Relaxed structures from a DFT study of a Si dangling bond (backed by two Si and one Ge, a model of the Pb1 centre) near the interface of SiO2 on Si0.75Ge0.25(001) strained to Si

They can include metastable forms and reference structures, such as a clean host or a free molecule. Learned potentials proposed many of the starting structures, and made any amorphous part.

A periodic cell (Ge40H11O138Si226, net moment 1 μB), relaxed in HSE06:
415
Lattice="10.8886 10.8886 0 -10.8886 10.8886 0 0.5327 0.1803 30.2467" pbc="T T T"
O -8.065 8.193 0.177
O 2.826 8.192 0.175
O -2.556 2.707 0.273
O -2.558 13.597 0.277
Si 1.67 7.096 0.61
Si -6.945 9.315 0.648
Si 3.947 9.313 0.644
Si -6.469 15.011 0.64
Si 4.417 15.008 0.643
Si 1.668 17.985 0.612
Si -9.596 12.156 0.719
Si 1.291 12.156 0.717
Si -3.424 7.373 0.784
Si -1.732 9.106 0.759
Si 7.257 12.449 0.773
Si -3.633 12.45 0.778
Si -3.422 18.262 0.785
Si -1.73 19.995 0.76
Si -1.439 3.776 0.852
Si -1.441 14.666 0.855
Si 2.833 5.419 1.86
Si 2.832 16.307 1.86
Si -2.562 5.517 1.988
Si -5.298 8.2 1.957
Si 0.102 8.199 1.976
Si 5.592 8.2 1.956
Si -8.062 10.916 1.988
Si 2.829 10.916 1.983
Si -2.562 16.407 1.992
Si 0.102 19.088 1.98
Si -2.587 10.848 2.107
Si 8.302 10.848 2.106
Si 5.684 13.648 2.058
Si -5.206 13.651 2.06
Si 0.064 2.605 2.181
Si 0.065 13.495 2.181
Si 1.517 4.067 3.318
Si -6.678 6.779 3.269
Si 4.212 6.779 3.269
Si -6.675 12.291 3.329
Si 4.215 12.29 3.326
Si 1.517 14.956 3.319
Si -3.89 4.143 3.401
Si -1.183 6.805 3.382
Si -9.413 9.546 3.355
Si -4.026 9.549 3.413
Si 1.476 9.546 3.35
Si 6.863 9.549 3.412
Si -3.89 15.032 3.404
Si -1.183 17.694 3.385
Si -1.266 12.171 3.521
Si 9.622 12.171 3.521
Si -8.013 8.168 4.667
Si -2.585 8.184 4.717
Si 2.875 8.169 4.664
Si -8.009 13.646 4.72
Si 2.881 13.645 4.718
Ge -5.349 16.337 4.748
Ge 5.54 16.336 4.746
Si -2.586 19.074 4.718
Si -2.575 2.754 4.783
Ge 0.152 5.408 4.756
Ge 0.131 10.821 4.839
Ge -5.374 10.913 4.787
Ge 5.515 10.912 4.785
Si -2.574 13.642 4.784
Ge 0.152 16.296 4.758
Ge 0.129 21.71 4.842
Ge -3.941 6.837 6.149
Ge 1.54 6.828 6.133
Si -6.726 9.503 6.138
Si 4.161 9.504 6.136
Ge 1.54 17.715 6.136
Si -1.219 4.06 6.171
Si -1.272 9.479 6.188
Ge -9.369 12.282 6.157
Ge -3.956 12.296 6.179
Ge 1.522 12.281 6.154
Ge 6.932 12.296 6.178
Si -1.218 14.948 6.173
Si -6.693 14.969 6.155
Si 4.197 14.968 6.154
Ge -3.942 17.727 6.15
Si -1.273 20.368 6.19
Si -2.577 5.424 7.519
Si 2.876 5.444 7.544
Si -5.343 8.197 7.528
Si 0.117 8.153 7.53
Si 5.543 8.199 7.528
Si -8.037 10.869 7.531
Si -2.59 10.882 7.546
Si 2.852 10.87 7.532
Si 8.297 10.883 7.546
Si -5.339 13.648 7.548
Si 5.55 13.648 7.549
Si -2.577 16.314 7.519
Si 2.877 16.33 7.545
Si 0.116 19.042 7.529
Si 0.124 2.73 7.559
Si 0.127 13.616 7.558
Si 1.516 4.07 8.89
Si -1.236 6.792 8.875
Si 4.203 6.837 8.906
Si -3.967 9.532 8.891
Si 1.483 9.511 8.881
Si 6.919 9.535 8.891
Si -6.703 12.272 8.864
Si -1.252 12.262 8.912
Si 4.185 12.274 8.866
Si 9.633 12.264 8.912
Si -3.934 14.97 8.892
Si 1.518 14.955 8.89
Si 6.956 14.968 8.893
Si -1.238 17.682 8.875
Si 4.205 17.722 8.906
Si 1.483 20.398 8.88
Si -2.591 8.157 10.217
Si -2.595 19.049 10.216
Ge 0.121 5.412 10.269
Si 2.847 8.201 10.278
Ge -5.36 10.914 10.262
Ge 0.111 10.862 10.285
Ge 5.529 10.918 10.265
Si -8.008 13.625 10.264
Si -2.593 13.633 10.291
Si 2.881 13.624 10.271
Si 8.296 13.633 10.297
Ge -5.31 16.332 10.278
Ge 0.119 16.298 10.264
Ge 5.578 16.328 10.281
Si 2.847 19.086 10.275
Ge 0.11 21.752 10.28
Si -1.287 9.473 11.633
Si 9.598 9.48 11.628
Si -1.23 4.066 11.693
Ge -3.91 6.826 11.69
Ge 1.511 6.798 11.684
Si -6.725 9.57 11.668
Si 4.16 9.578 11.67
Ge -9.356 12.256 11.67
Ge -4 12.303 11.704
Ge 1.528 12.26 11.677
Ge 6.883 12.308 11.713
Si -6.67 14.959 11.673
Si -1.237 14.958 11.688
Si 4.219 14.958 11.682
Ge -3.916 17.722 11.691
Ge 1.512 17.681 11.677
Si 0.151 2.717 13.036
Si 0.048 8.123 13.017
Si -5.341 8.232 12.98
Si 5.545 8.244 12.983
Si -2.661 10.814 12.976
Si 8.229 10.82 12.98
Si 0.135 13.611 13.035
Si 0.045 19.008 12.999
Si -2.551 5.426 13.088
Si 2.917 5.425 13.062
Si -8.03 10.902 13.124
Si 2.858 10.907 13.132
Si -2.557 16.319 13.083
Si 2.91 16.312 13.066
Si -5.367 13.675 13.151
Si 5.519 13.678 13.169
Si -1.283 12.177 14.235
Si 9.612 12.177 14.238
Si 1.425 9.45 14.327
Si 1.423 20.328 14.309
Si 1.562 4.045 14.395
Si 4.259 6.894 14.356
Si -4.012 9.516 14.405
Si 6.87 9.531 14.411
Si 1.534 14.939 14.399
Si 4.263 17.773 14.355
Si -1.246 6.801 14.485
Si -6.715 12.308 14.549
Si -3.925 15.025 14.477
Si 6.976 15.022 14.491
Si -1.257 17.707 14.472
Si 4.157 12.318 14.568
Si 0.005 10.775 15.591
Si 10.898 10.758 15.582
Si 2.809 8.16 15.703
Si -2.533 13.541 15.669
Si 8.377 13.536 15.681
Si 2.813 19.052 15.687
Ge 0.21 5.409 15.789
Ge -5.122 5.743 15.831
Ge 5.77 5.755 15.82
Si -2.634 8.208 15.792
Si 8.251 8.22 15.791
Ge 0.191 16.33 15.789
Si 3.021 2.969 15.946
Ge -5.31 10.907 15.877
Ge 5.574 10.922 15.89
Si 2.975 13.867 15.956
O 1.063 0.893 16.305
O 1.017 11.822 16.337
Si -0.871 14.561 16.921
Si -0.815 3.625 16.955
Si 4.218 4.608 17.068
Si 1.816 6.566 17.109
Si -6.925 9.615 17.084
Si 3.973 9.608 17.092
Si -1.482 9.749 17.066
Si 9.404 9.756 17.072
Si -3.596 12.042 17.118
Si 7.296 12.056 17.132
Si 4.194 15.492 17.066
Si 1.817 17.475 17.099
Si 0.803 2.019 17.439
O 2.311 2.629 17.441
Ge -3.96 7.178 17.5
Ge 6.946 7.164 17.501
Si 0.737 12.959 17.463
O 2.243 13.576 17.453
O 3.031 5.601 17.635
O -2.523 10.902 17.615
O 8.366 10.911 17.626
O 3.024 16.506 17.628
H -7.859 10.547 17.77
H 3.038 10.534 17.788
H -1.262 4.009 18.304
O -5.822 14.898 18.323
O 5.013 14.87 18.326
O 1.091 7.202 18.417
O -0.899 8.956 18.378
O -4.1 12.886 18.417
O 6.802 12.916 18.426
O 1.111 18.131 18.408
O -0.913 19.842 18.384
Si -5.552 8.574 18.615
Si 5.354 8.566 18.616
O 0.302 1.247 18.768
O 0.253 12.171 18.786
Si -0.263 7.676 19.148
Si -4.531 14.295 19.075
Si 6.308 14.302 19.094
O -3.255 15.313 19.091
Si -0.251 18.568 19.142
O -3.354 4.481 19.151
O -1.308 6.427 19.194
O -1.264 17.291 19.17
Si -2.885 6.03 19.383
Si -2.836 16.874 19.354
O -4.955 9.864 19.455
O 5.942 9.863 19.454
O 4.772 7.546 19.768
O -6.133 7.552 19.767
Si 0.046 1.27 20.358
Si -0.001 12.166 20.374
O 0.156 8.168 20.628
O -5.011 14.029 20.579
O 5.818 14.004 20.587
O 0.154 19.052 20.628
O 9.351 12.115 20.746
O -1.585 12.1 20.752
O 0.705 2.63 20.89
Si -5.262 10.434 20.944
Si 5.652 10.425 20.949
O 0.643 13.522 20.932
O -3.119 17.158 20.941
O -3.149 6.331 20.969
O -10.182 10.8 20.955
O 0.676 10.808 20.957
O -6.232 11.72 20.979
O 4.645 11.682 21.012
O -7.599 13.915 21.213
O 3.237 13.854 21.246
Si -6.328 7.701 21.372
Si 4.598 7.684 21.376
Si -6.149 13.271 21.433
Si 4.701 13.238 21.456
O 1.606 4.995 21.647
Si 0.031 9.461 21.586
O -3.866 10.899 21.585
O 7.05 10.932 21.551
Si 0.045 20.349 21.584
O 3.077 7.284 21.736
O 1.594 15.87 21.656
O 3.045 18.165 21.724
Si 1.814 3.377 21.784
O -5.995 9.241 21.766
O 4.967 9.212 21.784
O -1.551 9.72 21.833
O 9.354 9.735 21.827
Si 8.604 11.166 21.837
Si 1.773 14.25 21.814
Si -2.312 11.146 21.851
O -5.349 6.738 22.211
O 5.573 6.696 22.191
Si -3.868 6.137 22.412
Si -3.829 16.997 22.393
Si 2.348 6.103 22.562
Si 2.334 16.983 22.564
O -3.93 4.58 22.869
O -3.884 15.452 22.883
O 0.765 9.186 22.986
O -5.66 13.438 22.967
O 5.205 13.428 22.983
O 0.775 20.069 22.985
O 1.572 2.827 23.278
O -2.156 11.824 23.299
O 8.743 11.837 23.29
O 1.524 13.727 23.316
O 3.483 5.275 23.361
O 3.478 16.165 23.363
O -3.149 6.969 23.6
O -3.106 17.853 23.564
O 1.354 6.735 23.657
O 1.343 17.614 23.663
Si -4.678 14.395 23.827
Si 6.192 14.398 23.822
H 1.999 3.246 24.03
H 1.966 14.144 24.059
Si 0.67 8.101 24.173
Si 0.68 18.991 24.178
O -0.853 7.772 24.51
O -0.843 18.681 24.534
Si -2.802 12.096 24.742
Si 8.087 12.106 24.73
O -3.685 13.448 24.672
O 7.207 13.46 24.652
Si 3.926 5.124 24.894
Si -2.29 7.236 24.944
O -5.554 15.238 24.894
O 5.323 15.233 24.902
Si 3.917 16.013 24.897
Si -2.283 18.128 24.93
O -3.709 10.813 25.178
O 7.176 10.822 25.163
O 2.744 4.22 25.548
O 1.381 8.681 25.482
O 1.41 19.572 25.475
O 4.064 6.571 25.577
O 2.733 15.113 25.552
O 4.059 17.459 25.583
O -2.143 5.837 25.759
O -1.572 12.343 25.757
O 9.312 12.349 25.752
O -2.143 16.73 25.751
O -2.933 8.38 25.903
O 7.936 8.379 25.876
O -5.447 8.828 25.973
O 5.429 8.84 25.97
H -8.024 10.638 26.144
H 2.851 10.632 26.128
Si -4.008 9.563 26.17
Si 6.874 9.57 26.155
O 0.762 2.695 26.395
O 0.76 13.585 26.405
Si -6.345 7.664 26.672
Si 4.539 7.669 26.667
Si -8.728 9.464 26.671
Si 2.148 9.463 26.666
Si 2.034 3.578 26.849
Si -0.732 2.247 26.873
Si -0.735 13.136 26.878
Si 2.032 14.468 26.856
O -1.52 3.627 27.22
Si -1.907 5.205 27.23
O -1.527 14.517 27.214
Si -1.91 16.097 27.222
O -7.644 8.405 27.291
O 3.233 8.403 27.282
O -7.763 13.529 27.576
O 3.127 13.529 27.576
O -3.974 10.19 27.67
O 6.919 10.194 27.656
O 5.31 15.047 27.667
O -5.583 15.052 27.663
O 1.62 4.785 27.825
O -5.493 6.838 27.785
O 5.391 6.845 27.782
O 1.081 9.968 27.776
O 1.623 15.674 27.834
O 1.083 20.849 27.774
O -0.699 6.041 27.941
O -0.699 16.93 27.934
O 5.365 12.346 28
O -5.521 12.35 27.999
O -3.282 16.277 28.048
O -3.278 5.381 28.058
O -0.546 12.085 28.103
O 10.348 12.08 28.094
Si -6.317 13.729 28.26
Si 4.572 13.726 28.263
Si -4.86 16.349 28.337
Si 6.032 16.343 28.342
Si -4.736 11.134 28.74
Si 6.157 11.131 28.734
Si 0.583 5.539 28.801
Si 0.13 10.778 28.801
Si 11.024 10.775 28.798
Si 0.579 16.431 28.802
O -0.967 9.757 29.428
O 9.926 9.757 29.429
O 1.397 6.73 29.526
O 1.39 17.623 29.529
H -3.171 7.314 29.598
O -5.782 10.213 29.563
O 5.116 10.204 29.558
H -3.168 18.2 29.599
O -3.667 11.837 29.717
O 7.227 11.834 29.711
O -6.481 14.041 29.841
O 4.405 14.038 29.843
O 0.024 4.474 29.867
O 0.016 15.368 29.867
O -5.103 16.259 29.943
O 5.785 16.256 29.947
H 2.384 2.392 29.999
H 2.378 13.277 29.991
O -9.92 11.247 30.093
O 0.962 11.244 30.1

A periodic cell (Ge40H11O138Si226, charge -1), relaxed in HSE06:
415
Lattice="10.8886 10.8886 0 -10.8886 10.8886 0 0.5327 0.1803 30.2467" pbc="T T T"
O -8.062 8.193 0.175
O 2.826 8.193 0.172
O -2.556 2.708 0.273
O -2.555 13.597 0.274
Si 1.67 7.097 0.611
Si -6.942 9.314 0.648
Si 3.946 9.314 0.646
Si -6.469 15.013 0.639
Si 4.42 15.012 0.641
Si 1.671 17.985 0.614
Si -9.596 12.156 0.717
Si 1.291 12.158 0.718
Si -3.421 7.374 0.785
Si -1.729 9.108 0.759
Si -3.632 12.45 0.775
Si 7.256 12.451 0.775
Si -3.421 18.262 0.785
Si -1.73 19.995 0.759
Si -1.44 3.777 0.855
Si -1.439 14.664 0.856
Si 2.834 5.42 1.859
Si 2.834 16.308 1.861
Si -2.561 5.518 1.991
Si -5.296 8.2 1.958
Si 0.103 8.2 1.978
Si 5.593 8.2 1.956
Si -8.061 10.917 1.986
Si 2.828 10.916 1.984
Si -2.561 16.407 1.991
Si 0.103 19.089 1.979
Si -2.585 10.848 2.106
Si 8.303 10.848 2.105
Si -5.204 13.653 2.057
Si 5.685 13.652 2.058
Si 0.065 2.605 2.181
Si 0.065 13.493 2.184
Si 1.519 4.067 3.317
Si -6.675 6.779 3.271
Si 4.213 6.78 3.269
Si -6.673 12.292 3.328
Si 4.215 12.291 3.327
Si 1.519 14.955 3.32
Si -3.888 4.143 3.404
Si -1.18 6.805 3.385
Si -9.411 9.546 3.355
Si -4.023 9.549 3.414
Si 1.478 9.546 3.354
Si 6.864 9.549 3.413
Si -3.889 15.032 3.404
Si -1.181 17.694 3.385
Si -1.265 12.171 3.523
Si 9.623 12.171 3.52
Si -8.011 8.169 4.668
Si -2.583 8.185 4.719
Si 2.878 8.169 4.667
Si -8.007 13.647 4.72
Si 2.883 13.645 4.72
Ge -5.347 16.338 4.749
Ge 5.543 16.337 4.749
Si -2.585 19.075 4.719
Si -2.572 2.753 4.785
Ge 0.156 5.408 4.757
Ge 0.132 10.821 4.843
Ge -5.372 10.914 4.787
Ge 5.517 10.913 4.787
Si -2.573 13.643 4.786
Ge 0.154 16.297 4.759
Ge 0.13 21.711 4.843
Ge 1.543 6.827 6.137
Si -6.724 9.504 6.138
Si 4.165 9.503 6.138
Ge 1.542 17.716 6.138
Si -1.213 4.058 6.172
Ge -3.937 6.837 6.152
Si -1.27 9.479 6.192
Ge -9.367 12.283 6.158
Ge -3.954 12.296 6.181
Ge 1.523 12.281 6.158
Ge 6.935 12.295 6.18
Si -1.217 14.948 6.175
Si -6.691 14.97 6.157
Si 4.199 14.968 6.157
Ge -3.939 17.727 6.153
Si -1.271 20.368 6.192
Si -2.569 5.422 7.518
Si 2.88 5.444 7.549
Si -5.341 8.198 7.53
Si 0.121 8.153 7.532
Si 5.546 8.199 7.533
Si -8.036 10.87 7.532
Si -2.587 10.883 7.549
Si 2.855 10.869 7.534
Si -2.575 16.315 7.522
Si 2.879 16.33 7.547
Si 0.118 19.042 7.532
Si 0.129 2.731 7.565
Si 8.299 10.883 7.55
Si -5.337 13.65 7.55
Si 0.128 13.617 7.561
Si 5.553 13.647 7.551
Si 1.522 4.071 8.898
Si -1.233 6.791 8.876
Si 4.208 6.836 8.913
Si -3.964 9.533 8.893
Si 1.486 9.511 8.884
Si 6.923 9.533 8.898
Si -6.701 12.273 8.865
Si -1.251 12.263 8.916
Si 4.189 12.272 8.868
Si 9.637 12.262 8.917
Si -3.931 14.97 8.895
Si 1.519 14.956 8.894
Si 6.963 14.968 8.891
Si -1.234 17.681 8.879
Si 4.208 17.723 8.908
Si 1.486 20.399 8.881
Si -2.586 8.158 10.217
Si -2.591 19.046 10.223
Ge 0.126 5.416 10.275
Si 2.851 8.202 10.283
Ge -5.358 10.916 10.263
Ge 0.115 10.862 10.287
Ge 5.531 10.916 10.271
Si -7.999 13.627 10.273
Si -2.591 13.635 10.296
Si 2.885 13.623 10.271
Si 8.297 13.632 10.3
Ge -5.304 16.332 10.286
Ge 0.12 16.297 10.27
Ge 5.587 16.328 10.277
Si 2.849 19.086 10.276
Ge 0.113 21.748 10.286
Si -1.287 9.476 11.633
Si 9.606 9.47 11.637
Si -1.23 4.069 11.695
Ge -3.911 6.832 11.691
Ge 1.516 6.803 11.694
Si -6.723 9.571 11.669
Si 4.165 9.575 11.68
Ge -9.351 12.256 11.671
Ge -4.001 12.305 11.706
Ge 1.53 12.262 11.678
Ge 6.886 12.307 11.72
Si -6.655 14.956 11.687
Si -1.234 14.957 11.696
Si 4.227 14.961 11.674
Ge -3.904 17.713 11.704
Ge 1.517 17.681 11.681
Si 0.151 2.719 13.034
Si 0.052 8.133 13.023
Si -5.34 8.236 12.987
Si 5.553 8.237 12.989
Si -2.658 10.819 12.974
Si 8.233 10.814 12.982
Si 0.139 13.606 13.038
Si 0.046 18.994 13.014
Si -2.552 5.432 13.088
Si 2.926 5.427 13.066
Si -8.026 10.904 13.126
Si 2.86 10.911 13.134
Si -2.547 16.314 13.106
Si 2.918 16.305 13.057
Si -5.344 13.68 13.172
Si 5.516 13.679 13.171
Si -1.306 12.195 14.235
Si 9.616 12.176 14.236
Si 1.423 9.466 14.339
Si 1.429 20.326 14.306
Si 1.561 4.048 14.393
Si 4.274 6.884 14.369
Si -4.013 9.53 14.405
Si 6.883 9.52 14.419
Si 1.535 14.951 14.384
Si 4.258 17.773 14.352
Si -1.249 6.812 14.485
Si -6.708 12.308 14.55
Si -3.875 14.991 14.517
Si 6.972 15.029 14.489
Si -1.219 17.671 14.505
Si 4.148 12.326 14.576
Si 0.003 10.814 15.587
Si 10.899 10.754 15.579
Si 2.815 8.164 15.695
Si 8.374 13.538 15.672
Si -2.407 13.592 15.741
Si 2.801 19.039 15.69
Ge 0.207 5.415 15.783
Ge -5.132 5.743 15.833
Ge 5.791 5.734 15.829
Si -2.627 8.229 15.792
Si 8.267 8.2 15.794
Ge 0.161 16.216 15.826
Si 3.021 2.971 15.941
Ge -5.294 10.928 15.888
Ge 5.575 10.92 15.879
Si 2.944 13.871 15.956
O 1.059 0.887 16.312
O 0.987 11.903 16.294
Si -0.817 3.627 16.945
Si 4.211 4.61 17.068
Si 1.813 6.577 17.099
Si -6.922 9.614 17.068
Si 3.974 9.612 17.089
Si -1.476 9.779 17.071
Si 9.403 9.754 17.07
Si -3.564 12.091 17.109
Si 7.292 12.057 17.12
Si 4.176 15.489 17.064
Si 1.778 17.442 17.076
Si -0.997 14.694 17.258
Si 0.799 2.021 17.436
O 2.307 2.632 17.436
Si 0.65 13.045 17.429
O 2.194 13.619 17.438
Ge -3.962 7.189 17.49
Ge 6.956 7.155 17.508
O 3.023 5.609 17.625
O -2.537 10.909 17.627
O 8.365 10.915 17.615
O 3.025 16.522 17.624
H -7.855 10.542 17.762
H 3.035 10.543 17.774
H -1.266 4.01 18.295
O -5.874 14.887 18.343
O 5.003 14.874 18.328
O 1.089 7.214 18.409
O -0.905 8.966 18.379
O -4.108 12.914 18.413
O 6.797 12.92 18.413
O 1.088 18.122 18.389
O -0.905 19.87 18.394
Si -5.561 8.576 18.609
Si 5.356 8.562 18.609
O 0.264 12.137 18.739
O 0.303 1.262 18.776
O -3.357 4.485 19.136
Si -0.268 7.683 19.137
Si -4.584 14.292 19.104
Si 6.304 14.307 19.081
Si -0.247 18.589 19.149
O -1.308 6.428 19.177
O -3.37 15.356 19.228
O -1.287 17.349 19.247
Si -2.886 6.034 19.367
Si -2.848 16.89 19.391
O -4.981 9.866 19.464
O 5.941 9.857 19.457
O -6.13 7.544 19.763
O 4.757 7.548 19.763
Si 0.001 12.159 20.318
Si 0.017 1.285 20.358
O 0.142 8.161 20.627
O -5.092 13.964 20.588
O 5.83 14.006 20.581
O 0.205 19.092 20.621
O -1.58 12.104 20.729
O 9.319 12.098 20.727
O 0.63 2.661 20.907
Si 5.642 10.418 20.947
O 0.668 10.803 20.931
O 0.657 13.506 20.894
O -3.134 6.322 20.962
Si -5.268 10.416 20.962
O -10.186 10.841 20.985
O -6.285 11.663 21.045
O 4.65 11.687 21.005
O -3.135 17.229 20.976
O 3.248 13.865 21.24
O -7.669 13.855 21.259
Si -6.316 7.673 21.368
Si 4.572 7.688 21.367
Si 4.707 13.243 21.445
Si -6.211 13.224 21.465
O 1.589 5 21.638
Si 0.021 9.467 21.569
O -3.872 10.921 21.571
O 7.039 10.9 21.572
O 1.589 15.864 21.64
Si 0.06 20.369 21.59
O 3.049 7.289 21.726
O 3.052 18.156 21.724
Si 1.754 3.381 21.801
O -5.949 9.197 21.793
O 4.936 9.216 21.78
O -1.561 9.728 21.823
O 9.364 9.731 21.835
Si -2.312 11.16 21.828
Si 8.594 11.151 21.834
Si 1.769 14.242 21.783
O -5.351 6.683 22.194
O 5.531 6.699 22.2
Si -3.857 6.118 22.4
Si -3.867 17.009 22.401
Si 2.326 16.975 22.55
Si 2.328 6.107 22.553
O -3.899 4.563 22.871
O -3.922 15.451 22.862
O 0.754 9.194 22.975
O -5.704 13.427 22.992
O 5.212 13.428 22.975
O 0.784 20.083 22.997
O 1.478 2.869 23.305
O -2.161 11.834 23.282
O 8.738 11.839 23.282
O 1.514 13.72 23.289
O 3.459 5.277 23.357
O 3.462 16.156 23.359
O -3.154 6.965 23.591
O 1.331 17.61 23.644
O -3.174 17.846 23.607
O 1.336 6.739 23.652
Si -4.703 14.395 23.816
Si 6.2 14.394 23.817
H 1.938 3.272 24.045
H 1.962 14.138 24.028
Si 0.66 8.112 24.161
Si 0.661 18.981 24.164
O -0.863 7.787 24.508
O -0.872 18.672 24.482
Si -2.808 12.106 24.723
Si 8.089 12.103 24.725
O -3.695 13.454 24.655
O 7.201 13.451 24.661
Si 3.914 5.13 24.886
Si -2.297 7.239 24.933
O -5.566 15.245 24.891
O 5.328 15.24 24.888
Si 3.918 16.012 24.886
Si -2.299 18.125 24.933
O -3.71 10.82 25.169
O 7.187 10.815 25.164
O 1.377 8.688 25.47
O 1.361 19.532 25.494
O 2.735 4.229 25.552
O 4.056 6.578 25.568
O 2.741 15.112 25.554
O 4.062 17.461 25.569
O 9.317 12.349 25.745
O -1.579 12.356 25.743
O -2.141 5.842 25.753
O -2.131 16.731 25.756
O -2.947 8.379 25.893
O 7.951 8.379 25.899
O -5.456 8.838 25.969
O 5.438 8.837 25.968
H -8.058 10.611 26.095
H 2.847 10.638 26.12
Si -4.013 9.569 26.16
Si 6.882 9.568 26.16
O 0.761 2.697 26.401
O 0.758 13.586 26.399
Si -6.35 7.666 26.66
Si 4.537 7.67 26.659
Si -8.751 9.447 26.656
Si 2.145 9.467 26.655
Si -0.734 2.248 26.87
Si 2.033 3.581 26.852
Si -0.738 13.138 26.868
Si 2.031 14.468 26.852
O -1.525 3.628 27.213
Si -1.909 5.207 27.223
O -1.525 14.518 27.219
Si -1.908 16.098 27.227
O -7.654 8.402 27.278
O 3.234 8.41 27.271
O -7.762 13.53 27.573
O 3.121 13.529 27.579
O -3.974 10.194 27.661
O 6.917 10.197 27.659
O -5.58 15.049 27.66
O 5.305 15.049 27.661
O 1.621 4.786 27.832
O -5.499 6.841 27.775
O 5.385 6.842 27.775
O 1.08 9.967 27.768
O 1.618 15.676 27.828
O 1.081 20.853 27.771
O -0.701 6.04 27.938
O -0.702 16.93 27.946
O -3.282 5.385 28.048
O -5.523 12.349 27.999
O 5.363 12.348 27.998
O -3.283 16.279 28.046
O -0.551 12.08 28.089
O 10.341 12.08 28.092
Si -6.316 13.729 28.259
Si 4.569 13.728 28.26
Si -4.862 16.349 28.333
Si 6.027 16.347 28.334
Si -4.734 11.134 28.737
Si 6.154 11.135 28.735
Si 0.58 5.541 28.802
Si 0.131 10.78 28.794
Si 11.021 10.778 28.795
Si 0.582 16.429 28.805
O -0.963 9.758 29.427
O 9.925 9.757 29.427
O 1.392 6.734 29.527
O 1.396 17.62 29.529
H -3.167 7.312 29.599
O -5.777 10.209 29.562
O 5.113 10.207 29.559
H -3.167 18.201 29.598
O -3.664 11.838 29.712
O 7.224 11.839 29.711
O -6.481 14.043 29.839
O 4.408 14.041 29.841
O 0.02 4.477 29.867
O 0.024 15.363 29.87
O -5.106 16.261 29.939
O 5.783 16.26 29.94
H 2.384 2.392 29.997
H 2.384 13.285 30.001
O -9.922 11.251 30.089
O 0.966 11.255 30.086
